Relaxed point defects in InSiAsGe (Cc)

Each is one defect in a periodic cell, named by the atoms that it adds and removes. Nearby atoms may have rearranged, and its site needn't be the most stable one. Unless it was free, the lattice is the bulk crystal's, which may come from another functional.

One interstitial As atom (As13Ge12In12Si12, charge -3), loosely relaxed in r2SCAN:
49
Lattice="4.1457 8.2998 -5.6933 -4.1457 8.2998 5.6933 8.302 4.1499 5.707" pbc="T T T"
Si 2.276 11.584 -2.941
In 2.081 7.425 -2.806
In 6.087 10.371 -1.952
As 4.308 7.268 -1.35
As 8.5 11.623 -1.436
Ge 2.771 10.936 -0.67
In 4.131 13.237 -0.174
Si 4.406 9.31 -0.114
In 0.206 9.581 -0.144
In 8.319 9.345 0.049
Si 8.402 13.491 0.047
In 4.092 5.009 0.081
As 6.361 13.311 1.334
Ge 1.934 13.581 1.3
Ge 1.866 5.375 1.447
Ge 10.321 13.744 1.442
As 2.222 17.43 1.388
As 2.364 9.005 1.508
Ge 6.14 9.449 1.54
In 2.001 11.358 2.672
In 6.011 15.644 2.695
Si 6.232 11.451 2.83
Si 1.997 15.463 2.764
Si 2.062 7.216 2.937
As 0.524 4.063 2.966
In 6.193 7.275 2.961
As 8.255 15.932 4.004
Ge -0.147 11.246 4.19
Ge 8.144 11.461 4.244
As 4.243 11.646 4.179
Ge 3.92 15.468 4.226
Ge 3.984 7.089 4.341
As 0.109 7.383 4.323
As 8.491 7.526 4.291
Si -0.042 9.361 5.595
In 4.045 9.392 5.582
Si 8.287 9.542 5.624
Si 4.21 13.556 5.625
Si 8.291 17.705 5.575
In 8.298 5.226 5.654
As 6.289 9.356 6.969
Ge 1.87 9.558 7.012
Ge 6.208 13.762 7.003
As 2.286 13.368 7.117
As 6.437 17.614 7.13
Si 2.121 11.419 8.512
In 6.238 11.578 8.459
Si 6.24 15.652 8.482
Ge 4.057 11.353 9.905

One interstitial As atom (As13Ge12In12Si12, charge +2, atomic moments summing to 0.5 μB), loosely relaxed in r2SCAN:
49
Lattice="4.1457 8.2998 -5.6933 -4.1457 8.2998 5.6933 8.302 4.1499 5.707" pbc="T T T"
Ge 4.02 11.113 -1.545
As 4.312 7.268 -1.432
As 8.651 11.503 -1.229
In 4.16 5.019 0.026
Si 4.249 9.221 -0.049
In 4.214 13.414 -0.019
In 8.271 9.181 0.051
Si 8.402 13.495 0.091
As 2.112 17.148 1.249
Ge 1.914 5.505 1.327
As 2.284 9.236 1.353
Ge 6.095 9.465 1.43
Ge 1.969 13.528 1.356
As 6.429 13.306 1.467
Ge 10.283 13.626 1.503
As 0.983 2.644 1.836
In 6.171 7.267 2.822
Si 2.118 7.351 2.817
Si 10.344 15.583 2.841
In 2.057 11.408 2.853
Si 6.239 11.366 2.854
In 10.345 11.389 2.859
Si 2.103 15.394 2.86
In 6.178 15.571 2.857
In 2.303 4.177 3.588
As 8.443 7.339 4.23
As 0.156 7.372 4.231
Ge -0.161 11.194 4.238
Ge 4.019 7.065 4.277
Ge 8.161 11.194 4.266
As 4.303 11.495 4.28
Ge 4.017 15.341 4.277
As 8.438 15.618 4.278
In 8.099 4.98 5.486
Si -0.017 9.287 5.654
In 4.069 9.259 5.705
Si 8.269 9.253 5.655
Si 4.183 13.425 5.675
In 8.279 13.368 5.699
Si 8.326 17.55 5.662
As 6.359 9.178 7.104
Ge 1.866 9.431 7.105
As 2.265 13.299 7.126
Ge 6.095 13.62 7.098
As 6.415 17.457 7.114
Si 2.094 11.346 8.474
In 6.223 11.444 8.5
Si 6.242 15.525 8.508
Ge 4.024 11.075 9.84

One interstitial As atom (As13Ge12In12Si12, charge -2, atomic moments summing to 0.3 μB), loosely relaxed in r2SCAN:
49
Lattice="4.1457 8.2998 -5.6933 -4.1457 8.2998 5.6933 8.302 4.1499 5.707" pbc="T T T"
In 2.075 7.15 -2.848
As 4.296 7.386 -1.381
Ge 3.963 11.275 -1.416
As 8.436 11.52 -1.367
As 0.846 3.321 -0.282
Si 0.129 13.641 -0.112
In 3.921 5.114 -0.008
Si 4.118 9.36 -0.032
In 8.284 9.271 0.102
In 4.118 13.427 0.067
Si 8.293 13.438 0.082
Si -0.054 5.351 0.454
As 2.219 9.194 1.445
Ge 5.995 9.378 1.413
As 6.367 13.264 1.508
Ge 1.942 13.658 1.465
As 2.194 17.427 1.531
Ge 1.951 5.53 1.703
Ge 10.064 13.583 1.669
In 6.088 7.044 2.719
In 2.023 3.156 2.866
Si 6.241 11.262 2.853
In 1.938 11.435 2.851
Si 2.132 15.514 2.931
In 6.213 15.547 2.924
Si 10.306 15.573 2.925
In -2.06 7.533 3.001
Si 2.215 7.415 3.057
As 8.452 7.98 3.214
Ge 8.194 10.908 4.224
Ge -0.291 11.231 4.243
As 4.268 11.481 4.234
As 0.208 7.452 4.409
Ge 4.037 15.365 4.36
As 8.457 15.726 4.398
Ge 4.141 7.142 4.452
In 8.416 13.235 5.449
Si 4.204 13.382 5.667
Si -0.018 9.378 5.784
In 4.183 9.352 5.834
In 8.042 5.188 5.903
Ge 6.257 13.484 6.886
As 2.167 13.156 6.98
As 6.555 17.485 6.972
Ge 1.932 9.447 7.193
As 6.288 9.347 7.447
Si 6.36 15.426 8.163
Si 2.1 11.384 8.568
Ge 4.013 11.464 10.004

One interstitial Ge atom (As12Ge13In12Si12, charge +2), relaxed in r2SCAN:
49
Lattice="4.1457 8.2998 -5.6933 -4.1457 8.2998 5.6933 8.302 4.1499 5.707" pbc="T T T"
Ge 3.962 11.271 -1.451
As 4.27 7.412 -1.426
As 8.372 11.489 -1.365
In 4.036 5.161 -0.024
Si 4.124 9.351 -0.045
Si 8.287 13.427 0.006
In 8.242 9.253 0.054
In 4.091 13.386 0.054
Ge 1.852 5.321 1.402
As 2.214 9.196 1.412
Ge 6.025 9.524 1.4
As 6.36 13.345 1.438
Ge 10.201 13.639 1.435
Ge 1.9 13.67 1.42
As 2.232 17.514 1.424
In 1.997 3.157 2.846
Si 2.082 7.24 2.767
In 6.209 7.351 2.809
Si 6.225 11.408 2.826
In 1.976 11.459 2.804
Si 2.047 15.58 2.825
In 10.317 11.452 2.863
In 6.18 15.585 2.868
Si 10.326 15.555 2.851
In -1.854 7.363 3.08
Ge 4.008 6.9 4.122
As 4.253 11.539 4.228
Ge 3.97 15.45 4.235
As 8.407 7.405 4.282
Ge -0.169 11.276 4.253
Ge 8.125 11.251 4.255
As 8.415 15.67 4.305
As 0.337 7.398 4.422
In 4.029 9.05 5.521
Si 4.133 13.522 5.627
In 8.26 5.185 5.736
Si 8.254 9.349 5.672
Si 0.022 9.398 5.698
In 8.251 13.401 5.707
Si 8.297 17.601 5.698
As 6.302 9.211 7.13
As 2.174 13.378 7.111
Ge 6.057 13.655 7.134
As 6.37 17.492 7.135
Ge 1.918 9.504 7.16
Ge 4.264 11.302 7.177
Si 2.006 11.446 8.608
Si 6.205 15.577 8.564
Ge 4.007 11.272 10.015

One interstitial Ge atom (As12Ge13In12Si12, charge +4), relaxed in r2SCAN:
49
Lattice="4.1457 8.2998 -5.6933 -4.1457 8.2998 5.6933 8.302 4.1499 5.707" pbc="T T T"
In 2.09 7.193 -2.765
Si 2.044 11.429 -2.726
As 4.317 7.436 -1.407
Ge 4 11.271 -1.386
As 8.372 11.492 -1.394
In 0.047 0.889 0.026
In 4.11 5.173 -0.013
Si 0.13 5.251 0.021
In 8.238 9.232 0.018
Si 4.143 9.346 0.008
Si 8.183 13.381 0.015
In 4.053 13.451 0.031
As 2.216 9.257 1.424
Ge 6.055 9.54 1.421
Ge 1.885 13.673 1.426
Ge 2.01 5.37 1.481
As 6.297 13.331 1.463
Ge 10.131 13.666 1.46
As 2.243 17.51 1.469
In 6.185 7.256 2.671
Si 2.013 7.347 2.799
In 2.006 11.49 2.844
Si 2.078 15.561 2.84
In 1.987 3.16 2.857
Si 6.216 11.399 2.874
In 6.138 15.562 2.896
Ge 3.911 7.062 4.281
As 0.146 7.407 4.296
As 8.493 7.414 4.337
Ge -0.173 11.292 4.272
Ge 8.135 11.323 4.287
As 4.278 11.555 4.261
Ge 3.963 15.376 4.282
As 8.379 15.702 4.312
Ge 6.091 7.324 5.568
Si -0.022 9.351 5.666
Si 4.149 13.469 5.679
In 8.263 13.477 5.742
Si 8.298 17.622 5.696
In 3.98 9.419 5.782
As 2.226 13.286 7.102
Ge 6.053 13.688 7.096
As 6.361 17.517 7.097
As 6.455 9.241 7.224
Ge 1.82 9.45 7.205
Si 2.004 11.395 8.549
Si 6.278 15.585 8.484
In 6.14 11.617 8.639
Ge 3.934 11.207 9.949

One interstitial Ge atom (As12Ge13In12Si12, charge -2), loosely relaxed in r2SCAN:
49
Lattice="4.1457 8.2998 -5.6933 -4.1457 8.2998 5.6933 8.302 4.1499 5.707" pbc="T T T"
In 2.071 7.587 -2.8
Ge 3.873 11.274 -1.566
As 8.389 11.531 -1.543
As 4.326 7.483 -1.366
As 0.886 11.563 -0.315
Si 8.349 13.417 -0.071
In 3.918 13.451 -0.102
In 4.126 5.176 0.021
Si 4.115 9.416 -0.006
In 8.272 9.406 0.047
Si -0.051 13.563 0.387
Ge 10.486 13.489 1.015
As 6.287 13.238 1.236
Ge 1.931 5.409 1.389
Ge 6.044 9.523 1.433
As 2.221 9.144 1.495
As 10.395 9.39 1.636
Ge 1.957 13.841 1.639
Si 10.546 15.49 2.316
In 6.006 15.47 2.63
In 1.934 3.145 2.716
In 2.002 11.484 2.81
Si 6.202 11.467 2.808
Si 2.138 7.239 2.89
In 6.197 7.344 2.882
Si 2.182 15.759 2.967
Ge 8.414 16.163 3.167
As 0.121 7.436 4.226
Ge -0.213 11.332 4.199
Ge 8.138 11.545 4.214
Ge 4.029 7.102 4.329
As 4.263 11.568 4.279
As 8.426 7.55 4.365
Ge 4.08 15.492 4.378
In 8.474 4.842 5.04
Si 8.405 9.597 5.525
Si -0.093 9.403 5.57
Si 4.118 13.498 5.704
In 4.137 9.303 5.755
In 8.076 13.47 5.931
As 6.552 9.309 6.937
As -1.997 9.203 7.019
Ge 1.788 9.453 6.975
As 2.227 13.328 7.176
Ge 5.896 13.685 7.278
Si 2.053 11.282 8.455
In 6.121 11.468 8.598
Si 6.111 15.68 8.573
Ge 3.986 10.304 9.539

One interstitial Ge atom (As12Ge13In12Si12, charge -4), loosely relaxed in r2SCAN:
49
Lattice="4.1457 8.2998 -5.6933 -4.1457 8.2998 5.6933 8.302 4.1499 5.707" pbc="T T T"
Si 2.139 11.32 -2.496
As 4.31 7.325 -1.357
As 8.451 11.579 -1.349
Ge 4.071 11.085 -1.153
Si 8.368 13.615 -0.073
In 0.02 9.109 0.041
Si 0.001 13.526 0.035
In 4.141 13.479 -0.008
In 0.087 1.066 0.07
In 8.315 9.319 0.07
Si 4.277 9.17 0.171
In 3.887 5.164 0.272
As 6.444 13.373 1.383
Ge 1.939 13.647 1.429
Ge 10.31 13.887 1.392
As 2.354 17.454 1.449
Ge 1.378 5.175 1.545
As 2.269 9.037 1.491
Ge 6.177 9.381 1.595
Ge -1.14 4.997 2.312
Si -1.812 11.299 2.747
In 10.474 11.612 2.654
In 2.005 11.403 2.794
Si 6.298 11.45 2.776
In 2.019 3.039 2.945
Si 1.99 7.084 2.873
Si 2.091 15.547 2.875
In 6.259 15.608 2.855
In 6.118 7.184 3.034
As 8.675 7.243 4.024
Ge 8.304 11.292 4.06
As 4.3 11.775 4.069
As 0.022 7.452 4.256
Ge 4.047 15.483 4.275
Ge 3.814 7.306 4.391
Ge -0.05 11.308 4.384
As 8.419 15.617 4.474
Si 8.321 9.24 5.239
Si 0.167 9.319 5.694
Si 4.209 13.55 5.677
As 6.233 8.411 5.852
In 4.438 10.257 6.221
Ge 2.072 9.489 7.103
As 2.25 13.327 7.105
Ge 6.15 13.543 7.116
As 6.455 17.496 7.209
In 5.858 11.371 8.461
Si 2.077 11.403 8.576
Ge 3.891 11.322 10.139

One interstitial Ge atom (As12Ge13In12Si12, charge +1, atomic moments summing to 0.5 μB), loosely relaxed in r2SCAN:
49
Lattice="4.1457 8.2998 -5.6933 -4.1457 8.2998 5.6933 8.302 4.1499 5.707" pbc="T T T"
As 4.25 7.428 -1.456
Ge 3.974 11.257 -1.422
As 8.381 11.511 -1.367
In 4.039 5.199 -0.026
Si 4.129 9.34 -0.028
In 8.224 9.272 0.047
Si 8.269 13.439 0.015
In 4.098 13.395 0.063
Ge 1.879 5.323 1.408
As 2.203 9.194 1.408
Ge 6.019 9.528 1.423
Ge 10.201 13.615 1.422
Ge 1.891 13.68 1.411
As 2.233 17.527 1.419
As 6.359 13.363 1.467
Si 2.084 7.246 2.776
In 6.193 7.37 2.824
Si 6.208 11.413 2.844
In 10.286 11.434 2.84
In 1.973 11.467 2.795
Si 2.049 15.59 2.821
In 2.006 3.165 2.869
Si 10.378 15.506 2.85
In 6.174 15.613 2.887
In -1.881 7.308 3.028
Ge 4.001 6.929 4.153
As 4.233 11.54 4.228
As 8.427 7.392 4.256
Ge 8.118 11.217 4.272
Ge -0.169 11.296 4.256
Ge 3.961 15.446 4.253
As 8.436 15.663 4.289
As 0.306 7.401 4.402
In 4.094 9.06 5.579
In 8.263 5.181 5.721
Si 8.305 9.296 5.675
Si 0.028 9.404 5.689
In 8.228 13.394 5.698
Si 4.103 13.511 5.655
Si 8.295 17.605 5.677
As 6.384 9.142 7.136
As 2.14 13.435 7.105
Ge 6.048 13.629 7.145
As 6.369 17.478 7.119
Ge 1.918 9.524 7.16
Ge 4.226 11.283 7.185
Si 6.218 15.562 8.54
Si 2.03 11.491 8.559
Ge 3.988 11.275 9.996

One interstitial Ge atom (As12Ge13In12Si12, charge +3, atomic moments summing to 0.6 μB), relaxed in r2SCAN:
49
Lattice="4.1457 8.2998 -5.6933 -4.1457 8.2998 5.6933 8.302 4.1499 5.707" pbc="T T T"
In 2.073 7.172 -2.743
Si 2.041 11.425 -2.747
As 4.315 7.41 -1.393
Ge 3.994 11.267 -1.393
As 8.392 11.519 -1.405
In 0.031 0.911 0.032
In 4.1 5.148 0.006
Si 0.076 5.246 -0.004
Si 4.133 9.342 -0.008
In 8.243 9.268 0.016
In 4.067 13.443 0.033
Si 8.211 13.42 0.004
Si 0.003 13.486 0.001
As 2.213 9.239 1.424
Ge 6.047 9.545 1.402
Ge 1.897 13.666 1.436
Ge 1.962 5.36 1.46
As 6.319 13.346 1.459
Ge 10.151 13.597 1.509
As 2.24 17.51 1.466
In 6.167 7.277 2.666
Si 2 7.321 2.797
Si -2.02 11.408 2.785
In 2.004 11.481 2.845
Si 2.077 15.564 2.845
In 1.993 3.164 2.86
Si 6.212 11.41 2.857
In 6.149 15.58 2.89
In -2.147 7.452 2.951
Ge 3.914 7.11 4.274
As 0.145 7.405 4.312
As 8.469 7.412 4.29
Ge -0.165 11.278 4.273
Ge 8.122 11.311 4.284
As 4.276 11.572 4.259
Ge 3.971 15.406 4.283
As 8.387 15.708 4.32
Ge 6.114 7.268 5.597
Si -0.014 9.355 5.677
Si 4.147 13.489 5.671
In 8.259 13.467 5.735
In 4.001 9.431 5.771
As 2.223 13.291 7.098
Ge 6.052 13.661 7.1
As 6.365 17.495 7.113
As 6.415 9.262 7.219
Ge 1.842 9.469 7.193
Si 2.031 11.404 8.553
Ge 3.945 11.224 9.97

One interstitial Ge atom (As12Ge13In12Si12, charge -1, atomic moments summing to 0.5 μB), relaxed in r2SCAN:
49
Lattice="4.1457 8.2998 -5.6933 -4.1457 8.2998 5.6933 8.302 4.1499 5.707" pbc="T T T"
In 2.081 7.566 -2.788
Ge 3.877 11.281 -1.547
As 8.376 11.52 -1.534
As 4.334 7.48 -1.372
As 0.892 11.538 -0.29
Si 8.32 13.426 -0.088
In 3.944 13.455 -0.079
In 4.128 5.166 0
Si 4.112 9.409 -0.012
In 8.264 9.393 0.049
Si -0.058 13.529 0.409
Ge 10.409 13.53 1.074
As 6.308 13.272 1.265
Ge 1.936 5.39 1.369
Ge 6.039 9.528 1.422
As 2.221 9.139 1.484
As 10.385 9.38 1.634
Ge 1.961 13.839 1.629
Si 10.542 15.562 2.352
In 6.007 15.527 2.628
In 1.928 3.159 2.729
In 2.009 11.48 2.794
Si 6.208 11.46 2.803
Si 2.133 7.229 2.861
In 6.184 7.334 2.856
Si 2.179 15.753 2.956
Ge 8.425 16.226 3.215
As 0.14 7.422 4.229
Ge -0.2 11.329 4.182
Ge 8.149 11.466 4.199
Ge 4.021 7.097 4.301
As 8.429 7.465 4.313
As 4.268 11.57 4.258
Ge 4.08 15.497 4.367
In 8.409 4.832 5.236
Si -0.076 9.401 5.547
Si 8.405 9.52 5.521
In 4.125 9.304 5.713
Si 4.117 13.496 5.685
In 8.104 13.409 5.898
As 6.529 9.342 6.915
As -1.969 9.212 7.017
Ge 1.799 9.481 6.957
As 2.225 13.327 7.157
Ge 5.923 13.682 7.229
Si 2.03 11.301 8.455
Si 6.138 15.656 8.549
In 6.152 11.492 8.599
Ge 3.972 10.437 9.633

One interstitial Ge atom (As12Ge13In12Si12, charge -3, atomic moments summing to 0.5 μB), loosely relaxed in r2SCAN:
49
Lattice="4.1457 8.2998 -5.6933 -4.1457 8.2998 5.6933 8.302 4.1499 5.707" pbc="T T T"
Si 2.095 11.311 -2.52
As 4.311 7.338 -1.365
As 8.421 11.596 -1.339
Ge 4.046 11.086 -1.191
Si 8.34 13.621 -0.052
In 0.007 9.114 0.049
Si 0.013 13.519 0.036
In 4.137 13.461 -0.018
In 0.081 1.089 0.065
In 8.307 9.332 0.083
In 3.95 5.133 0.177
Si 4.267 9.184 0.159
As 6.419 13.379 1.404
Ge 1.953 13.638 1.437
Ge 10.297 13.857 1.389
Ge 1.535 5.217 1.458
As 2.261 9.055 1.489
As 2.347 17.464 1.461
Ge 6.159 9.403 1.592
Ge -1.135 4.986 2.294
Si -1.829 11.281 2.74
In 10.48 11.582 2.651
In 2.048 11.402 2.815
Si 6.295 11.455 2.8
In 1.999 3.071 2.922
Si 1.984 7.108 2.868
Si 2.096 15.542 2.878
In 6.258 15.608 2.885
In 6.092 7.219 3.038
As 8.674 7.266 4.018
Ge 8.318 11.313 4.054
As 4.317 11.753 4.153
As 0.025 7.446 4.265
Ge -0.044 11.269 4.344
Ge 4.036 15.496 4.288
Ge 3.792 7.31 4.405
As 8.412 15.612 4.49
Si 8.376 9.271 5.229
Si 0.155 9.319 5.7
Si 4.173 13.571 5.686
As 6.308 8.395 5.812
In 4.405 10.088 6.185
As 2.217 13.339 7.134
Ge 6.12 13.529 7.1
Ge 2.037 9.511 7.167
As 6.459 17.468 7.195
In 5.9 11.37 8.495
Si 2.064 11.428 8.621
Ge 3.911 11.335 10.152

One interstitial Si atom (As12Ge12In12Si13, charge +4), relaxed in r2SCAN:
49
Lattice="4.1457 8.2998 -5.6933 -4.1457 8.2998 5.6933 8.302 4.1499 5.707" pbc="T T T"
In 2.095 7.21 -2.794
Si 2.052 11.416 -2.734
As 4.314 7.438 -1.413
Ge 4.004 11.27 -1.389
As 8.366 11.495 -1.384
In 0.068 0.881 0.014
In 4.119 5.173 -0.022
Si 0.164 5.284 0.001
In 8.231 9.235 0.024
In -0.029 9.33 0.041
Si 4.145 9.35 0.001
Si 8.162 13.38 0.024
In 4.05 13.45 0.027
As 2.229 9.26 1.429
Ge 6.048 9.543 1.431
Ge 1.886 13.675 1.429
Ge 10.127 13.696 1.417
Ge 2.029 5.378 1.484
As 6.283 13.333 1.477
As 2.248 17.511 1.471
In 6.183 7.279 2.697
Si 2.054 7.353 2.802
In 2.001 11.498 2.843
Si 2.077 15.566 2.839
In 1.988 3.168 2.851
Si 6.207 11.405 2.88
In 6.135 15.561 2.912
As 0.163 7.391 4.28
Ge -0.177 11.285 4.273
Ge 8.146 11.344 4.27
As 4.269 11.552 4.274
Ge 3.953 15.38 4.292
As 8.388 15.706 4.308
Ge 3.93 7.081 4.358
As 8.471 7.421 4.377
Si 6.103 7.3 5.567
Si -0.03 9.345 5.654
Si 4.138 13.475 5.684
Si 8.299 17.62 5.702
In 3.951 9.425 5.795
As 6.457 9.156 7.127
As 2.216 13.295 7.125
Ge 6.052 13.677 7.089
As 6.355 17.5 7.1
Ge 1.795 9.449 7.219
Si 6.266 15.57 8.491
Si 1.991 11.403 8.556
In 6.144 11.593 8.618
Ge 3.935 11.189 9.935

One interstitial Si atom (As12Ge12In12Si13, charge +2), relaxed in r2SCAN:
49
Lattice="4.1457 8.2998 -5.6933 -4.1457 8.2998 5.6933 8.302 4.1499 5.707" pbc="T T T"
As 4.284 7.375 -1.395
Ge 4.025 11.275 -1.397
As 8.601 11.56 -1.295
In 4.106 5.104 0.005
Si 4.162 9.308 -0.006
Si 0.004 13.44 0.003
In 4.121 13.48 0.026
Si 8.327 13.551 0.004
In -0.04 9.266 0.054
In 8.255 9.258 0.053
Si 0.017 3.091 1.446
Ge 1.91 5.351 1.437
As 2.237 9.197 1.434
Ge 6.068 9.53 1.426
As 6.394 13.374 1.429
Ge 1.923 13.646 1.427
As 2.165 17.518 1.428
Ge 10.233 13.665 1.464
In 6.135 7.319 2.812
Si 6.211 11.441 2.831
Si 2.054 15.563 2.842
Si 2.062 7.28 2.859
In 10.351 11.446 2.881
In 2.035 11.459 2.854
In 6.164 15.611 2.854
Si 10.328 15.595 2.922
In 2.26 3.183 3.023
Ge -0.155 11.253 4.25
Ge 8.133 11.313 4.244
Ge 3.988 7.133 4.259
As 0.121 7.408 4.274
As 8.409 7.395 4.254
As 4.29 11.572 4.277
Ge 3.985 15.432 4.255
As 8.394 15.651 4.338
In 8.218 4.924 5.566
Si 8.3 9.381 5.641
Si -0.028 9.349 5.666
In 4.043 9.317 5.674
Si 4.136 13.51 5.659
As 6.334 9.235 7.125
Ge 1.868 9.481 7.111
As 2.226 13.354 7.117
Ge 6.037 13.687 7.103
As 6.374 17.505 7.142
Si 2.087 11.402 8.477
In 6.213 11.519 8.524
Si 6.241 15.568 8.534
Ge 4.01 11.077 9.84

One interstitial Si atom (As12Ge12In12Si13, charge +3, atomic moments summing to 0.6 μB), relaxed in r2SCAN:
49
Lattice="4.1457 8.2998 -5.6933 -4.1457 8.2998 5.6933 8.302 4.1499 5.707" pbc="T T T"
In 2.075 7.194 -2.768
Si 2.046 11.418 -2.755
As 4.31 7.414 -1.396
Ge 3.995 11.267 -1.394
As 8.392 11.519 -1.402
In 0.042 0.904 0.018
In 4.101 5.15 0
Si 0.097 5.271 -0.011
Si 4.133 9.346 -0.007
In 8.239 9.268 0.017
In 4.068 13.444 0.033
Si 8.211 13.417 0.007
Si 0.001 13.483 0.003
As 2.218 9.239 1.43
Ge 6.046 9.542 1.407
Ge 1.896 13.666 1.436
Ge 1.975 5.367 1.469
As 6.319 13.346 1.462
Ge 10.162 13.626 1.466
As 2.237 17.509 1.467
In 6.169 7.284 2.683
Si 2.035 7.326 2.812
In 1.992 11.486 2.844
Si 2.074 15.565 2.846
In 1.994 3.166 2.857
Si 6.207 11.411 2.857
In 6.147 15.578 2.896
Ge 3.958 7.112 4.319
As 0.156 7.399 4.305
As 8.426 7.417 4.329
Ge -0.178 11.274 4.276
Ge 8.128 11.325 4.272
As 4.268 11.574 4.259
Ge 3.966 15.404 4.287
As 8.392 15.707 4.315
Si 6.112 7.264 5.62
Si -0.02 9.351 5.675
Si 4.142 13.489 5.675
In 8.259 13.468 5.741
In 3.987 9.437 5.77
As 2.217 13.295 7.106
Ge 6.047 13.658 7.105
As 6.358 17.487 7.117
As 6.413 9.209 7.152
Ge 1.833 9.468 7.197
Si 6.258 15.554 8.505
Si 2.028 11.407 8.553
In 6.163 11.576 8.637
Ge 3.949 11.212 9.961

One interstitial Si atom (As12Ge12In12Si13, charge +1, atomic moments summing to 0.5 μB), loosely relaxed in r2SCAN:
49
Lattice="4.1457 8.2998 -5.6933 -4.1457 8.2998 5.6933 8.302 4.1499 5.707" pbc="T T T"
As 4.302 7.369 -1.417
Ge 4.002 11.269 -1.419
As 8.579 11.567 -1.309
In 4.083 5.101 -0.007
Si 4.159 9.308 -0.026
In 4.132 13.475 0.008
Si 8.337 13.564 -0.008
In 8.264 9.27 0.064
Ge 1.901 5.326 1.446
As 2.23 9.182 1.412
Ge 6.058 9.541 1.415
As 6.401 13.385 1.425
Ge 1.922 13.623 1.406
As 2.257 17.446 1.429
Si -0.001 3 1.505
Ge 10.225 13.686 1.478
Si 2.079 7.264 2.835
In 6.136 7.326 2.799
In 2 11.442 2.825
Si 6.219 11.446 2.83
Si 2.102 15.515 2.839
In 10.328 11.475 2.907
In 6.18 15.622 2.876
Si 10.349 15.666 2.851
In 2.25 3.14 2.973
As 0.142 7.397 4.246
As 4.267 11.595 4.237
Ge 3.992 7.16 4.26
As 8.389 7.386 4.252
Ge -0.164 11.222 4.262
Ge 8.121 11.274 4.281
Ge 3.998 15.425 4.279
As 8.409 15.668 4.338
In 8.278 4.946 5.624
Si 0.033 9.302 5.668
Si 8.251 9.33 5.701
In 4.047 9.368 5.665
In 8.237 13.422 5.744
Si 4.14 13.504 5.67
Si 8.285 17.602 5.715
As 6.278 9.319 7.119
Ge 1.903 9.488 7.118
As 2.212 13.355 7.106
Ge 6.033 13.697 7.121
As 6.374 17.529 7.171
Si 2.093 11.414 8.486
In 6.192 11.55 8.541
Si 6.22 15.577 8.548
Ge 4 11.117 9.882

One interstitial In atom (As12Ge12In13Si12, charge +3), loosely relaxed in r2SCAN:
49
Lattice="4.1457 8.2998 -5.6933 -4.1457 8.2998 5.6933 8.302 4.1499 5.707" pbc="T T T"
In 2.079 7.147 -2.755
Si 2.034 11.41 -2.734
As 4.318 7.42 -1.406
Ge 3.992 11.274 -1.401
As 8.372 11.537 -1.371
In 0.066 0.9 0.044
Si 0.12 5.25 -0.01
In 4.118 5.154 -0.027
In 8.233 9.269 0.018
Si 4.144 9.356 -0.02
In 4.053 13.45 0.021
Si 0.007 13.499 -0.007
Si 8.145 13.42 0.058
Ge 1.994 5.368 1.447
As 2.229 9.258 1.417
Ge 6.049 9.557 1.405
Ge 1.895 13.674 1.43
As 6.264 13.336 1.503
As 2.261 17.523 1.48
Ge 10.096 13.57 1.565
In 6.123 7.284 2.609
Si -1.968 11.401 2.734
Si 2 7.334 2.77
In 2.037 11.497 2.845
Si 2.081 15.569 2.839
In 1.996 3.187 2.862
Si 6.201 11.401 2.887
In 6.132 15.585 2.914
Ge 3.804 7.115 4.347
As 0.135 7.405 4.291
As 8.58 7.422 4.27
Ge -0.138 11.276 4.253
Ge 8.134 11.309 4.288
As 4.273 11.553 4.294
Ge 3.954 15.4 4.297
As 8.383 15.72 4.321
In 6.197 7.208 5.491
Si -0.009 9.361 5.664
Si 4.145 13.488 5.681
In 8.278 13.469 5.726
In 3.976 9.419 5.816
As 2.212 13.281 7.105
Ge 6.067 13.649 7.078
As 6.371 17.487 7.084
As 6.423 9.229 7.229
Ge 1.813 9.479 7.221
Si 2.001 11.419 8.577
In 6.138 11.594 8.638
Ge 3.937 11.228 9.959

One interstitial In atom (As12Ge12In13Si12, charge +1), relaxed in r2SCAN:
49
Lattice="4.1457 8.2998 -5.6933 -4.1457 8.2998 5.6933 8.302 4.1499 5.707" pbc="T T T"
As 4.238 7.408 -1.403
Ge 3.948 11.308 -1.339
As 8.686 11.544 -1.239
In 4.074 5.135 0.005
Si 4.108 9.345 0.002
Si 8.316 13.55 0.011
In 8.225 9.232 0.068
In 4.06 13.512 0.057
In 0.201 2.933 1.399
As 2.189 9.214 1.439
Ge 6.019 9.535 1.413
As 6.353 13.382 1.404
Ge 1.854 13.65 1.43
Ge 10.225 13.656 1.424
As 2.171 17.481 1.42
Ge 1.916 5.372 1.459
In 6.126 7.324 2.792
In 1.982 11.466 2.846
Si 6.176 11.452 2.807
Si 2.012 15.559 2.835
Si 2.06 7.298 2.854
In 10.304 11.469 2.852
In 6.14 15.618 2.851
Si 10.32 15.616 2.878
In 2.27 3.313 3.244
As 8.409 7.412 4.178
Ge 8.097 11.321 4.215
As 4.252 11.574 4.247
Ge 3.95 15.421 4.241
Ge 3.985 7.133 4.255
As 0.11 7.411 4.261
Ge -0.194 11.264 4.261
As 8.377 15.647 4.304
In 8.144 4.83 5.428
Si 8.284 9.408 5.614
Si 4.126 13.505 5.646
Si -0.056 9.341 5.658
In 4.05 9.327 5.669
In 8.238 13.42 5.716
Si 8.268 17.575 5.672
As 6.321 9.269 7.081
Ge 1.854 9.472 7.076
As 2.212 13.354 7.095
Ge 6.035 13.685 7.08
As 6.358 17.512 7.128
Si 2.085 11.389 8.441
In 6.233 11.513 8.468
Si 6.23 15.571 8.501
Ge 4.035 10.992 9.734
